Relaxed surfaces of Co2Ni6Cu2H5 (P-3m1)

Miller indices refer to the conventional cell with roughly a = 2.5 Å, c = 20.9 Å. A slab's termination, or an adsorbate's site, needn't be the most stable one. Unless it was free, the lattice is the bulk crystal's, which may come from another functional.

A (0001) slab (8 Co, 8 Cu, 20 H and 24 Ni atoms, net moment 0.4 μB), relaxed in PBEsol with the first 46 atoms held:
60
Lattice="2.5317 0 0 0 4.385 0 0 0 55.9831" pbc="T T F"
H 0 1.462 11.421
H 1.266 3.654 11.421
Ni 0 0 12.51
Ni 1.266 2.192 12.51
H 1.266 0.731 13.575
H 0 2.923 13.575
Ni 0 1.462 14.679
Ni 1.266 3.654 14.679
Co 1.266 0.731 16.626
Co 0 2.923 16.626
Cu 0 1.462 18.674
Cu 1.266 3.654 18.674
Cu 1.266 0.731 20.739
Cu 0 2.923 20.739
Co 0 1.462 22.787
Co 1.266 3.654 22.787
Ni 1.266 0.731 24.734
Ni 0 2.923 24.734
H 0 1.462 25.838
H 1.266 3.654 25.838
Ni 0 0 26.903
Ni 1.266 2.192 26.903
H 1.266 0.731 27.992
H 0 2.923 27.992
Ni 0 1.462 29.08
Ni 1.266 3.654 29.08
H 0 0 30.167
H 1.266 2.192 30.167
Ni 1.266 0.731 31.255
Ni 0 2.923 31.255
H 0 1.462 32.343
H 1.266 3.654 32.343
Ni 0 0 33.432
Ni 1.266 2.192 33.432
H 1.266 0.731 34.496
H 0 2.923 34.496
Ni 0 1.462 35.6
Ni 1.266 3.654 35.6
Co 1.266 0.731 37.548
Co 0 2.923 37.548
Cu 0 1.462 39.595
Cu 1.266 3.654 39.595
Cu 1.266 0.731 41.661
Cu 0 2.923 41.661
Co 0 1.462 43.708
Co 1.266 3.654 43.708
H 1.266 0.743 7.292
Ni 0 1.456 8.158
Ni 1.266 3.675 8.196
H 1.266 2.218 9.134
H 0 4.373 9.198
Ni 0 2.924 10.326
Ni 1.266 0.733 10.357
Ni 0 2.92 45.629
Ni 1.266 0.735 45.655
H 1.266 3.673 46.819
H 0 1.434 46.895
Ni 1.266 2.2 47.829
Ni 0 4.364 47.781
H 0 2.916 48.694

A (0001) slab (4 Co, 4 Cu, 10 H and 12 Ni atoms, net moment 0.4 μB), relaxed in PBEsol with the first 23 atoms held:
30
Lattice="2.5317 0 0 -1.2658 2.1925 0 0 0 54.8794" pbc="T T F"
H 0 0 11.399
Ni 1.266 0.731 12.486
H 0 1.462 13.575
Ni 0 0 14.663
H 1.266 0.731 15.728
Ni 0 1.462 16.832
Co 1.266 0.731 18.78
Cu 0 1.462 20.827
Cu 1.266 0.731 22.892
Co 0 1.462 24.94
Ni 1.266 0.731 26.888
H 0 1.462 27.992
Ni 0 0 29.056
H 1.266 0.731 30.145
Ni 0 1.462 31.233
H 0 0 32.321
Ni 1.266 0.731 33.408
H 0 1.462 34.496
Ni 0 0 35.585
H 1.266 0.731 36.65
Ni 0 1.462 37.753
Co 1.266 0.731 39.701
Cu 0 1.462 41.749
H 0 1.462 7.273
Ni 0 0 8.115
H 1.266 0.731 9.205
Ni 0 1.462 10.318
Cu 1.266 0.731 43.812
Co 0 1.462 45.864
Ni 1.266 0.731 47.76
